Relaxed structures from a DFT study of Zn on Rh's site in Rh (Fm-3m)

They can include metastable forms and reference structures, such as a clean host or a free molecule. Learned potentials proposed many of the starting structures, and made any amorphous part.

A periodic cell (Rh215Zn), relaxed in r2SCAN:
216
Lattice="0 11.4064 11.4064 11.4064 0 11.4064 11.4064 11.4064 0" pbc="T T T"
Zn 0 0 0
Rh 1.902 1.902 0
Rh 3.808 3.808 0
Rh 5.703 5.703 0
Rh 7.599 7.599 0
Rh 9.504 9.504 0
Rh 1.902 0 1.902
Rh 0 1.902 1.902
Rh 3.801 1.902 1.902
Rh 1.902 3.801 1.902
Rh 5.705 3.803 1.902
Rh 3.803 5.705 1.902
Rh 7.604 5.702 1.902
Rh 5.702 7.604 1.902
Rh 9.504 7.606 1.902
Rh 7.606 9.504 1.902
Rh 11.406 9.504 1.902
Rh 9.504 11.406 1.902
Rh 3.808 0 3.808
Rh 1.902 1.902 3.801
Rh 5.705 1.902 3.803
Rh 0 3.808 3.808
Rh 3.801 3.801 3.801
Rh 7.604 3.802 3.802
Rh 1.902 5.705 3.803
Rh 5.703 5.703 3.803
Rh 9.504 5.702 3.803
Rh 3.802 7.604 3.802
Rh 7.606 7.606 3.801
Rh 11.406 7.599 3.808
Rh 5.702 9.504 3.803
Rh 9.504 9.504 3.801
Rh 7.599 11.406 3.808
Rh 11.406 11.406 3.792
Rh 5.703 0 5.703
Rh 3.803 1.902 5.705
Rh 7.604 1.902 5.702
Rh 1.902 3.803 5.705
Rh 5.703 3.803 5.703
Rh 9.504 3.803 5.702
Rh 0 5.703 5.703
Rh 3.803 5.703 5.703
Rh 7.604 5.703 5.703
Rh 11.406 5.703 5.703
Rh 1.902 7.604 5.702
Rh 5.703 7.604 5.703
Rh 9.504 7.604 5.705
Rh 13.309 7.604 5.705
Rh 3.803 9.504 5.702
Rh 7.604 9.504 5.705
Rh 11.406 9.505 5.701
Rh 15.209 9.504 5.705
Rh 5.703 11.406 5.703
Rh 9.505 11.406 5.701
Rh 13.307 11.406 5.701
Rh 7.604 13.309 5.705
Rh 11.406 13.307 5.701
Rh 9.504 15.209 5.705
Rh 7.599 0 7.599
Rh 5.702 1.902 7.604
Rh 9.504 1.902 7.606
Rh 3.802 3.802 7.604
Rh 7.606 3.801 7.606
Rh 11.406 3.808 7.599
Rh 1.902 5.702 7.604
Rh 5.703 5.703 7.604
Rh 9.504 5.705 7.604
Rh 13.309 5.705 7.604
Rh 0 7.599 7.599
Rh 3.801 7.606 7.606
Rh 7.604 7.604 7.604
Rh 11.406 7.606 7.606
Rh 15.209 7.604 7.604
Rh 1.902 9.504 7.606
Rh 5.705 9.504 7.604
Rh 9.506 9.506 7.604
Rh 13.307 9.506 7.604
Rh 17.108 9.504 7.604
Rh 3.808 11.406 7.599
Rh 7.606 11.406 7.606
Rh 11.406 11.406 7.604
Rh 15.207 11.406 7.606
Rh 5.705 13.309 7.604
Rh 9.506 13.307 7.604
Rh 13.307 13.307 7.604
Rh 7.604 15.209 7.604
Rh 11.406 15.207 7.606
Rh 9.504 17.108 7.604
Rh 9.504 0 9.504
Rh 7.606 1.902 9.504
Rh 11.406 1.902 9.504
Rh 5.702 3.803 9.504
Rh 9.504 3.801 9.504
Rh 3.803 5.702 9.504
Rh 7.604 5.705 9.504
Rh 11.406 5.701 9.505
Rh 15.209 5.705 9.504
Rh 1.902 7.606 9.504
Rh 5.705 7.604 9.504
Rh 9.506 7.604 9.506
Rh 13.307 7.604 9.506
Rh 17.108 7.604 9.504
Rh 0 9.504 9.504
Rh 3.801 9.504 9.504
Rh 7.604 9.506 9.506
Rh 11.406 9.505 9.505
Rh 15.209 9.506 9.506
Rh 1.902 11.406 9.504
Rh 5.701 11.406 9.505
Rh 9.505 11.406 9.505
Rh 13.307 11.406 9.505
Rh 17.112 11.406 9.505
Rh 7.604 13.307 9.506
Rh 11.406 13.307 9.505
Rh 15.209 13.307 9.506
Rh 5.705 15.209 9.504
Rh 9.506 15.209 9.506
Rh 13.307 15.209 9.506
Rh 7.604 17.108 9.504
Rh 11.406 17.112 9.505
Rh 9.504 1.902 11.406
Rh 7.599 3.808 11.406
Rh 11.406 3.792 11.406
Rh 5.703 5.703 11.406
Rh 9.505 5.701 11.406
Rh 13.307 5.701 11.406
Rh 3.808 7.599 11.406
Rh 7.606 7.606 11.406
Rh 11.406 7.604 11.406
Rh 15.207 7.606 11.406
Rh 1.902 9.504 11.406
Rh 5.701 9.505 11.406
Rh 9.505 9.505 11.406
Rh 13.307 9.505 11.406
Rh 17.112 9.505 11.406
Rh 3.792 11.406 11.406
Rh 7.604 11.406 11.406
Rh 11.406 11.406 11.406
Rh 15.209 11.406 11.406
Rh 19.021 11.406 11.406
Rh 5.701 13.307 11.406
Rh 9.505 13.307 11.406
Rh 13.307 13.307 11.406
Rh 17.112 13.307 11.406
Rh 7.606 15.207 11.406
Rh 11.406 15.209 11.406
Rh 15.207 15.207 11.406
Rh 9.505 17.112 11.406
Rh 13.307 17.112 11.406
Rh 11.406 19.021 11.406
Rh 7.604 5.705 13.309
Rh 11.406 5.701 13.307
Rh 5.705 7.604 13.309
Rh 9.506 7.604 13.307
Rh 13.307 7.604 13.307
Rh 7.604 9.506 13.307
Rh 11.406 9.505 13.307
Rh 15.209 9.506 13.307
Rh 5.701 11.406 13.307
Rh 9.505 11.406 13.307
Rh 13.307 11.406 13.307
Rh 17.112 11.406 13.307
Rh 7.604 13.307 13.307
Rh 11.406 13.307 13.307
Rh 15.209 13.307 13.307
Rh 19.012 13.308 13.308
Rh 9.506 15.209 13.307
Rh 13.307 15.209 13.307
Rh 17.108 15.209 13.309
Rh 20.911 15.207 13.308
Rh 11.406 17.112 13.307
Rh 15.209 17.108 13.309
Rh 13.308 19.012 13.308
Rh 15.207 20.911 13.308
Rh 9.504 5.705 15.209
Rh 7.604 7.604 15.209
Rh 11.406 7.606 15.207
Rh 5.705 9.504 15.209
Rh 9.506 9.506 15.209
Rh 13.307 9.506 15.209
Rh 7.606 11.406 15.207
Rh 11.406 11.406 15.209
Rh 15.207 11.406 15.207
Rh 9.506 13.307 15.209
Rh 13.307 13.307 15.209
Rh 17.108 13.309 15.209
Rh 20.911 13.308 15.207
Rh 11.406 15.207 15.207
Rh 15.209 15.209 15.209
Rh 19.012 15.207 15.207
Rh 13.309 17.108 15.209
Rh 17.11 17.11 15.209
Rh 15.207 19.012 15.207
Rh 13.308 20.911 15.207
Rh 9.504 7.604 17.108
Rh 7.604 9.504 17.108
Rh 11.406 9.505 17.112
Rh 9.505 11.406 17.112
Rh 13.307 11.406 17.112
Rh 11.406 13.307 17.112
Rh 15.209 13.309 17.108
Rh 13.309 15.209 17.108
Rh 17.11 15.209 17.11
Rh 15.209 17.11 17.11
Rh 19.01 17.11 17.11
Rh 17.11 19.01 17.11
Rh 11.406 11.406 19.021
Rh 13.308 13.308 19.012
Rh 15.207 15.207 19.012
Rh 17.11 17.11 19.01
Rh 19.012 19.012 19.012
Rh 20.911 20.911 19.012
Rh 15.207 13.308 20.911
Rh 13.308 15.207 20.911
Rh 20.911 19.012 20.911
Rh 19.012 20.911 20.911
